Relaxed structures: F-43m ZrCoBi(110) on Fd-3m Si(110)

3 cells of ZrCoBi(110) on 4 of Si(110), with [1-1-2] along [1-10]; the film is strained by +1.7% and +1.7% in the plane and −1.3% along its normal. The learned potential PET-MAD placed the film on the substrate, for up to three pairs of terminations. DFT then relaxed up to 6 Å on each side of the interface, with the rest of the substrate held and the rest of the film rigid, and the same atoms of each slab alone.

The interface (33 Bi, 33 Co, 8 H, 96 Si and 33 Zr atoms), relaxed in r2SCAN+rVV10:
203
Lattice="7.6806 0 0 0 10.862 0 0 0 60.48" pbc="T T F"
H 0.008 2.223 7.176
H 3.848 2.223 7.176
H 1.932 4.58 7.176
H 5.772 4.58 7.176
H 0.008 7.654 7.176
H 3.848 7.654 7.176
H 1.932 10.011 7.176
H 5.772 10.011 7.176
Si 1.927 0.02 8.391
Si 5.768 0.02 8.391
Si 0.008 1.355 8.392
Si 3.849 1.355 8.392
Si 1.927 5.451 8.391
Si 5.768 5.451 8.391
Si 0.008 6.786 8.392
Si 3.849 6.786 8.392
Si 0.006 2.723 10.292
Si 3.846 2.723 10.292
Si 1.927 4.077 10.29
Si 5.767 4.077 10.29
Si 0.006 8.154 10.292
Si 3.846 8.154 10.292
Si 1.927 9.508 10.29
Si 5.767 9.508 10.29
Si 1.922 0.004 12.205
Si 5.763 0.004 12.205
Si 0.004 1.359 12.204
Si 3.844 1.359 12.204
Si 1.922 5.435 12.205
Si 5.763 5.435 12.205
Si 0.004 6.79 12.204
Si 3.844 6.79 12.204
Si 0 2.716 14.119
Si 3.84 2.716 14.119
Si 1.92 4.073 14.119
Si 5.76 4.073 14.119
Si 0 8.146 14.119
Si 3.84 8.146 14.119
Si 1.92 9.504 14.119
Si 5.76 9.504 14.119
Si 1.92 0 16.039
Si 5.76 0 16.039
Si 0 1.358 16.039
Si 3.84 1.358 16.039
Si 1.92 5.431 16.039
Si 5.76 5.431 16.039
Si 0 6.789 16.039
Si 3.84 6.789 16.039
Si 0 2.716 17.959
Si 3.84 2.716 17.959
Si 1.92 4.073 17.959
Si 5.76 4.073 17.959
Si 0 8.146 17.959
Si 3.84 8.146 17.959
Si 1.92 9.504 17.959
Si 5.76 9.504 17.959
Si 1.92 0 19.879
Si 5.76 0 19.879
Si 0 1.358 19.879
Si 3.84 1.358 19.879
Si 1.92 5.431 19.879
Si 5.76 5.431 19.879
Si 0 6.789 19.879
Si 3.84 6.789 19.879
Si 0 2.716 21.799
Si 3.84 2.716 21.799
Si 1.92 4.073 21.799
Si 5.76 4.073 21.799
Si 0 8.146 21.799
Si 3.84 8.146 21.799
Si 1.92 9.504 21.799
Si 5.76 9.504 21.799
Si 1.92 0 23.719
Si 5.76 0 23.719
Si 0 1.358 23.719
Si 3.84 1.358 23.719
Si 1.92 5.431 23.719
Si 5.76 5.431 23.719
Si 0 6.789 23.719
Si 3.84 6.789 23.719
Si 1.936 4.058 25.613
Si 3.887 8.16 25.624
Si 7.649 8.162 25.632
Si 1.929 9.46 25.625
Si 5.765 9.554 25.649
Si 0.011 2.698 25.66
Si 3.846 2.694 25.662
Si 5.763 4.062 25.677
Si 1.935 5.556 27.393
Si 3.895 6.808 27.531
Si 7.663 6.803 27.529
Si 5.76 0.023 27.613
Si 0.066 1.28 27.567
Si 3.807 1.339 27.612
Si 5.778 5.386 27.637
Si 1.963 10.748 27.578
Si 0.223 2.814 29.304
Si 3.664 2.857 29.399
Si 1.875 4.463 29.397
Si 5.761 3.848 29.476
Si 3.845 8.099 29.498
Si 5.807 9.427 29.462
Si 7.678 7.905 29.592
Si 1.934 9.611 29.642
Zr 7.497 4.673 31.396
Zr 4.375 0.585 31.522
Co 4.472 3.325 31.456
Bi 4.661 6.188 31.596
Bi 1.805 2.269 31.698
Co 7.2 7.114 31.732
Zr 1.969 7.905 31.684
Co 1.961 10.544 31.737
Bi 7.099 9.812 31.888
Bi 5.794 2.598 33.607
Zr 3.216 4.358 33.683
Co 0.691 3.483 33.766
Co 3.257 7.027 33.804
Co 5.693 10.756 33.826
Bi 0.687 6.172 33.886
Zr 5.748 7.957 33.86
Bi 3.209 9.76 33.853
Zr 0.602 0.761 33.956
Zr 4.5 0.783 35.935
Co 4.507 3.451 35.904
Zr 7.039 4.323 35.932
Bi 1.965 2.582 35.953
Bi 4.497 6.125 35.962
Co 7.037 7.079 35.988
Zr 1.946 7.978 35.988
Bi 7.035 9.771 35.987
Co 1.901 10.716 35.99
Zr 0.646 0.742 38.11
Bi 5.779 2.544 38.108
Co 0.642 3.461 38.109
Zr 3.206 4.363 38.11
Bi 0.659 6.165 38.108
Co 3.202 7.082 38.109
Zr 5.766 7.984 38.11
Bi 3.219 9.785 38.108
Co 5.762 10.703 38.109
Zr 4.486 0.742 40.262
Bi 1.939 2.544 40.26
Co 4.482 3.461 40.261
Zr 7.047 4.363 40.262
Bi 4.499 6.165 40.26
Co 7.042 7.082 40.261
Zr 1.926 7.984 40.262
Bi 7.059 9.785 40.26
Co 1.922 10.703 40.261
Zr 0.646 0.742 42.414
Bi 5.779 2.544 42.412
Co 0.642 3.461 42.413
Zr 3.206 4.363 42.414
Bi 0.659 6.165 42.412
Co 3.202 7.082 42.413
Zr 5.766 7.984 42.414
Bi 3.219 9.785 42.412
Co 5.762 10.703 42.413
Zr 4.486 0.742 44.566
Bi 1.939 2.544 44.564
Co 4.482 3.461 44.565
Zr 7.047 4.363 44.566
Bi 4.499 6.165 44.564
Co 7.042 7.082 44.565
Zr 1.926 7.984 44.566
Bi 7.059 9.785 44.564
Co 1.922 10.703 44.565
Zr 0.646 0.742 46.718
Bi 5.779 2.544 46.716
Co 0.642 3.461 46.717
Zr 3.206 4.363 46.718
Bi 0.659 6.165 46.716
Co 3.202 7.082 46.717
Zr 5.766 7.984 46.718
Bi 3.219 9.785 46.716
Co 5.762 10.703 46.717
Zr 4.473 0.752 48.833
Co 4.481 3.46 48.834
Zr 7.033 4.373 48.833
Co 7.041 7.081 48.834
Zr 1.913 7.993 48.833
Co 1.921 10.701 48.834
Bi 1.926 2.554 48.88
Bi 4.486 6.175 48.88
Bi 7.046 9.795 48.88
Bi 5.804 2.528 50.939
Bi 0.684 6.149 50.939
Bi 3.244 9.769 50.939
Co 0.604 3.487 51.037
Co 3.164 7.107 51.037
Co 5.724 10.728 51.037
Zr 0.668 0.725 51.077
Zr 3.228 4.345 51.077
Zr 5.789 7.966 51.077
Co 4.469 3.465 52.94
Co 7.029 7.086 52.94
Co 1.909 10.707 52.94
Zr 4.458 0.764 53.006
Zr 7.018 4.384 53.006
Zr 1.898 8.005 53.006
Bi 1.899 2.57 53.36
Bi 4.459 6.19 53.36
Bi 7.019 9.811 53.36

The strained slab of F-43m ZrCoBi(110) alone (33 Bi, 33 Co and 33 Zr atoms), relaxed in r2SCAN+rVV10:
99
Lattice="7.6806 0 0 0 10.862 0 0 0 35.84" pbc="T T F"
Bi 1.905 2.58 6.939
Bi 4.466 6.201 6.939
Bi 7.026 9.822 6.939
Zr 4.473 0.764 7.334
Zr 7.033 4.384 7.334
Zr 1.912 8.005 7.334
Co 4.544 3.428 7.377
Co 7.104 7.049 7.377
Co 1.984 10.67 7.377
Zr 0.762 0.672 9.24
Zr 3.322 4.293 9.24
Zr 5.883 7.913 9.24
Co 0.659 3.464 9.277
Co 3.22 7.084 9.277
Co 5.78 10.705 9.277
Bi 5.89 2.478 9.388
Bi 0.77 6.098 9.388
Bi 3.33 9.719 9.388
Bi 1.991 2.52 11.438
Bi 4.551 6.141 11.438
Bi 7.111 9.761 11.438
Zr 4.535 0.72 11.488
Co 4.554 3.424 11.487
Zr 7.096 4.34 11.488
Co 7.114 7.044 11.487
Zr 1.975 7.961 11.488
Co 1.994 10.665 11.487
Zr 0.716 0.705 13.617
Bi 5.85 2.507 13.615
Co 0.712 3.424 13.616
Zr 3.277 4.326 13.617
Bi 0.729 6.128 13.615
Co 3.272 7.045 13.616
Zr 5.837 7.947 13.617
Bi 3.289 9.748 13.615
Co 5.833 10.666 13.616
Zr 4.557 0.705 15.769
Bi 2.009 2.507 15.767
Co 4.552 3.424 15.768
Zr 7.117 4.326 15.769
Bi 4.569 6.128 15.767
Co 7.113 7.045 15.768
Zr 1.997 7.947 15.769
Bi 7.13 9.748 15.767
Co 1.992 10.666 15.768
Zr 0.716 0.705 17.921
Bi 5.85 2.507 17.919
Co 0.712 3.424 17.92
Zr 3.277 4.326 17.921
Bi 0.729 6.128 17.919
Co 3.272 7.045 17.92
Zr 5.837 7.947 17.921
Bi 3.289 9.748 17.919
Co 5.833 10.666 17.92
Zr 4.557 0.705 20.073
Bi 2.009 2.507 20.071
Co 4.552 3.424 20.072
Zr 7.117 4.326 20.073
Bi 4.569 6.128 20.071
Co 7.113 7.045 20.072
Zr 1.997 7.947 20.073
Bi 7.13 9.748 20.071
Co 1.992 10.666 20.072
Zr 0.716 0.705 22.225
Bi 5.85 2.507 22.223
Co 0.712 3.424 22.224
Zr 3.277 4.326 22.225
Bi 0.729 6.128 22.223
Co 3.272 7.045 22.224
Zr 5.837 7.947 22.225
Bi 3.289 9.748 22.223
Co 5.833 10.666 22.224
Zr 4.543 0.715 24.34
Co 4.551 3.423 24.341
Zr 7.103 4.336 24.34
Co 7.112 7.044 24.341
Zr 1.983 7.956 24.34
Co 1.991 10.664 24.341
Bi 1.996 2.517 24.387
Bi 4.557 6.138 24.387
Bi 7.117 9.758 24.387
Bi 5.875 2.491 26.447
Bi 0.754 6.112 26.447
Bi 3.314 9.732 26.447
Co 0.674 3.45 26.544
Co 3.234 7.071 26.544
Co 5.795 10.691 26.544
Zr 0.739 0.688 26.584
Zr 3.299 4.308 26.584
Zr 5.859 7.929 26.584
Co 4.539 3.428 28.447
Co 7.099 7.049 28.447
Co 1.979 10.67 28.447
Zr 4.529 0.727 28.513
Zr 7.089 4.347 28.513
Zr 1.968 7.968 28.513
Bi 1.969 2.533 28.868
Bi 4.529 6.153 28.868
Bi 7.089 9.774 28.868
